Relaxed crystal structures

Al3BC (P63/mmc), relaxed in r2SCAN:
{"group": "P6_3/mmc", "cell": {"a": 3.446, "c": 11.965}, "sites": [["Al", "4f", "1/3", "2/3", 0.0752], ["Al", "2d", "1/3", "2/3", 0.75], ["B", "2a", 0, 0, 0], ["C", "2c", "1/3", "2/3", 0.25]]}

V3BC (Cmcm), relaxed in r2SCAN:
{"group": "Cmcm", "cell": {"a": 2.945, "b": 9.373, "c": 7.282}, "sites": [["V", "4c", 0, 0.4246, 0.25], ["V", "8f", 0, 0.1402, 0.0643], ["B", "4c", 0, 0.7597, 0.25], ["C", "4b", 0, 0.5, 0]]}

Cr3GeC (Cmcm), relaxed in r2SCAN:
{"group": "Cmcm", "cell": {"a": 2.879, "b": 10.41, "c": 7.877}, "sites": [["Cr", "4c", 0, 0.4682, 0.25], ["Cr", "8f", 0, 0.1266, 0.0465], ["Ge", "4c", 0, 0.761, 0.25], ["C", "4b", 0, 0.5, 0]]}

V3BC (Cmcm), relaxed in r2SCAN:
{"group": "Cmcm", "cell": {"a": 2.97, "b": 22.961, "c": 2.949}, "sites": [["V", "4c", 0, 0.5541, 0.25], ["V", "4c", 0, 0.8793, 0.25], ["V", "4c", 0, 0.7078, 0.25], ["B", "4c", 0, 0.9789, 0.25], ["C", "4c", 0, 0.7944, 0.25]]}

ScB3C (Cmmm), relaxed in r2SCAN:
{"group": "Cmmm", "cell": {"a": 8.51, "b": 6.748, "c": 3.407}, "sites": [["Sc", "4g", 0.3047, 0, 0], ["B", "4h", 0.0954, 0, 0.5], ["B", "8q", 0.1515, 0.2302, 0.5], ["C", "4j", 0, 0.3876, 0.5]]}

YB3C (Cmmm), relaxed in r2SCAN:
{"group": "Cmmm", "cell": {"a": 8.57, "b": 6.913, "c": 3.826}, "sites": [["Y", "4g", 0.293, 0, 0], ["C", "4h", 0.086, 0, 0.5], ["B", "8q", 0.1537, 0.2142, 0.5], ["B", "4j", 0, 0.3824, 0.5]]}

LuB3C (Cmmm), relaxed in r2SCAN:
{"group": "Cmmm", "cell": {"a": 8.565, "b": 6.847, "c": 3.626}, "sites": [["Lu", "4g", 0.2957, 0, 0], ["C", "4h", 0.0863, 0, 0.5], ["B", "8q", 0.1538, 0.2151, 0.5], ["B", "4j", 0, 0.3815, 0.5]]}
